Relaxed surfaces of GaNb4S8 (R3m)

Miller indices refer to the conventional cell with roughly a = 7.1 Å, c = 17.7 Å. A slab's termination, or an adsorbate's site, needn't be the most stable one. Unless it was free, the lattice is the bulk crystal's, which may come from another functional.

A (01-12) slab (3 Ga, 12 Nb and 24 S atoms, net moment 3 μB), relaxed in r2SCAN with the first 13 atoms held:
39
Lattice="7.068 0 0 0 7.1434 0 0 0 27.5186" pbc="T T F"
S 1.832 0.103 12.419
S 5.236 0.103 12.419
S 1.679 3.691 12.414
S 5.39 3.691 12.414
Nb 0 5.709 12.638
Nb 0 1.64 12.745
Ga 3.534 3.792 13.789
Nb 1.445 0.21 14.799
Nb 5.623 0.21 14.799
S 0 5.433 15.024
S 3.534 1.855 15.052
S 0 2.11 15.105
S 3.534 5.676 15.1
S 1.887 0.12 7.36
S 5.181 0.12 7.36
S 1.802 3.688 7.354
S 5.266 3.688 7.354
Nb 3.534 2.037 7.843
Nb 3.534 5.338 7.841
Ga 0 0.14 8.72
Nb 2.103 3.69 9.794
Nb 4.966 3.69 9.794
S 0 5.348 10.018
S 3.534 1.765 10.147
S 0 2.038 10.056
S 3.534 5.612 10.146
S 1.708 3.743 17.356
S 5.36 3.743 17.356
S 1.845 0.188 17.454
S 5.223 0.188 17.454
Nb 3.534 2.181 17.631
Nb 3.534 5.307 17.747
Ga 0 0.291 18.903
Nb 2 3.882 19.667
Nb 5.068 3.882 19.667
S 3.534 2.029 20.079
S 0 2.232 20.125
S 0 5.454 20.132
S 3.534 5.713 20.153

A (01-12) slab (3 Ga, 12 Nb and 24 S atoms, net moment 2.5 μB), relaxed in r2SCAN with the first 13 atoms held:
39
Lattice="7.068 0 0 0 7.1434 0 0 0 27.5186" pbc="T T F"
S 1.832 0.103 12.419
S 5.236 0.103 12.419
S 1.679 3.691 12.414
S 5.39 3.691 12.414
Nb 0 5.709 12.638
Nb 0 1.64 12.745
Ga 3.534 3.792 13.789
Nb 1.445 0.21 14.799
Nb 5.623 0.21 14.799
S 0 5.433 15.024
S 3.534 1.855 15.052
S 0 2.11 15.105
S 3.534 5.676 15.1
S 1.886 0.121 7.36
S 5.182 0.121 7.36
S 1.807 3.688 7.352
S 5.261 3.688 7.352
Nb 3.534 2.034 7.848
Nb 3.534 5.342 7.846
Ga 0 0.141 8.721
Nb 2.104 3.691 9.794
Nb 4.964 3.691 9.794
S 0 5.35 10.019
S 0 2.039 10.058
S 3.534 1.765 10.153
S 3.534 5.614 10.152
S 1.625 3.771 17.328
S 5.443 3.771 17.328
S 1.891 0.191 17.451
S 5.177 0.191 17.451
Nb 3.534 2.319 17.684
Nb 3.534 5.215 17.69
Ga 0 0.182 18.791
Nb 1.889 3.748 19.636
Nb 5.179 3.748 19.636
S 3.534 2.013 20.12
S 0 2.087 20.144
S 0 5.42 20.137
S 3.534 5.48 20.139

A (11-20) slab (3 Ga, 12 Nb and 24 S atoms, net moment 3 μB), relaxed in r2SCAN:
39
Lattice="7.1434 0 0 0.1498 10.048 0 0 0 25.513" pbc="T T F"
S 3.736 8.509 7.292
S 0.184 8.903 7.539
Nb 3.611 0.777 7.895
Nb 2.009 8.89 8.988
Nb 5.344 8.989 9.104
S 5.545 1.369 9.15
S 1.832 6.295 9.211
S 5.697 6.352 9.194
S 1.737 1.286 9.283
Ga 3.788 5.588 9.896
Nb 3.689 1.062 10.649
S 0.077 3.706 10.87
S 0.166 8.711 10.902
S 3.707 8.748 10.968
S 3.663 3.7 11.129
Nb 0.216 6.089 11.266
Ga 0.154 0.021 12.756
S 2.027 1.348 12.756
S 5.347 1.285 12.756
Nb 5.76 3.862 12.756
Nb 1.563 4.012 12.756
S 5.446 6.274 12.756
S 2.08 6.39 12.756
Nb 0.216 6.089 14.247
S 3.663 3.7 14.384
S 3.707 8.748 14.545
S 0.077 3.706 14.643
S 0.166 8.711 14.611
Nb 3.689 1.062 14.864
Ga 3.788 5.588 15.617
S 1.737 1.286 16.23
S 1.832 6.295 16.302
S 5.697 6.352 16.319
S 5.545 1.369 16.363
Nb 5.344 8.989 16.409
Nb 2.009 8.89 16.525
Nb 3.611 0.777 17.618
S 0.184 8.903 17.974
S 3.736 8.509 18.221

A (11-23) slab (4 Ga, 16 Nb and 32 S atoms, net moment 4 μB), relaxed in r2SCAN with the first 20 atoms held:
52
Lattice="7.1434 0 0 3.4968 11.7322 0 0 0 27.4142" pbc="T T F"
Nb 5.56 11.117 11.4
Nb 8.633 11.072 11.496
S 7.188 0.998 11.916
S 3.6 1.135 11.986
S 5.526 6.869 12.112
S 8.849 6.89 12.068
Nb 7.204 8.887 12.733
S 3.6 4.21 13.443
S 7.188 4.351 13.505
S 5.283 10.096 13.556
S 9.104 10.061 13.629
Ga 7.289 2.086 13.953
Nb 7.204 11.498 13.971
Nb 2.063 5.772 14.426
Nb 5.137 5.727 14.523
S 7.188 7.385 14.943
S 3.6 7.522 15.013
S 2.029 1.524 15.138
S 5.352 1.545 15.094
Nb 3.707 3.542 15.76
S 7.186 3.399 7.438
S 3.618 3.463 7.483
Nb 1.687 4.772 8.639
Nb 5.541 4.772 8.641
Ga 3.641 1.579 8.702
S 3.619 6.42 8.879
S 7.186 6.526 8.929
S 5.535 0.546 9.087
S 1.715 0.568 9.055
Nb 7.187 2.483 9.763
S 7.099 9.561 10.398
S 3.554 9.743 10.522
S 1.962 3.656 10.662
S 5.264 3.654 10.664
Nb 7.183 5.128 10.943
Ga 3.64 7.527 10.942
S 3.617 10.733 16.394
S 7.186 10.691 16.507
S 1.815 4.779 16.619
S 5.583 4.753 16.691
Nb 3.712 6.262 16.947
Ga 7.238 8.403 17.043
Nb 1.788 0.469 17.531
Nb 5.581 0.488 17.513
S 3.693 2.064 17.99
S 7.261 2.186 18.032
S 5.28 7.877 18.183
S 9.178 7.857 18.172
Nb 3.633 9.83 18.55
S 5.558 10.921 19.607
S 8.818 10.909 19.564
Nb 7.258 0.538 19.751

A (02-21) slab (4 Ga, 16 Nb and 32 S atoms, net moment 4 μB), relaxed in r2SCAN with the first 20 atoms held:
52
Lattice="7.068 0 0 -3.534 11.9023 0 0 0 27.3058" pbc="T T F"
Nb 0 6.673 11.606
S 1.679 4.749 12.255
S 5.39 4.749 12.255
S 0 10.927 12.346
S 3.534 10.674 12.406
Nb -1.445 9.076 12.871
Nb 1.445 9.076 12.871
Nb 0 3.029 13.42
Ga 3.534 5.421 13.459
S 1.832 1.498 13.774
S 5.236 1.498 13.774
S 0 7.43 13.885
S 3.534 7.682 13.852
Nb 0 0.198 14.621
S -1.856 10.176 15.27
S 1.856 10.176 15.27
S 3.534 4.198 15.421
S 0 4.452 15.361
Nb 1.445 2.6 15.886
Nb 5.623 2.6 15.886
Nb 3.534 3.734 7.623
S 1.607 2.355 7.791
S 5.461 2.355 7.791
Nb 3.534 1.269 8.826
S -1.628 11.21 9.191
S 1.628 11.21 9.191
S 3.534 5.408 9.317
S 0 5.272 9.362
Nb 1.883 3.677 9.841
Nb 5.185 3.677 9.841
Nb 0 9.645 10.427
Ga 3.534 11.793 10.361
S -1.791 8.023 10.697
S 1.791 8.023 10.697
S 0 2.173 10.881
S 3.534 2.192 10.977
Nb 3.534 8.419 16.409
Ga 0 10.924 16.462
S -1.63 6.919 16.674
S 1.631 6.919 16.675
S 3.534 1.231 16.818
S 0 0.962 16.92
Nb 3.536 5.72 17.563
S 1.89 3.788 18.261
S 5.179 3.788 18.262
S 3.533 9.812 18.425
S -0.001 9.726 18.49
Ga 0.001 4.839 18.632
Nb -1.9 8.045 18.697
Nb 1.896 8.048 18.696
S -0.001 6.722 19.855
S 3.53 6.663 19.89
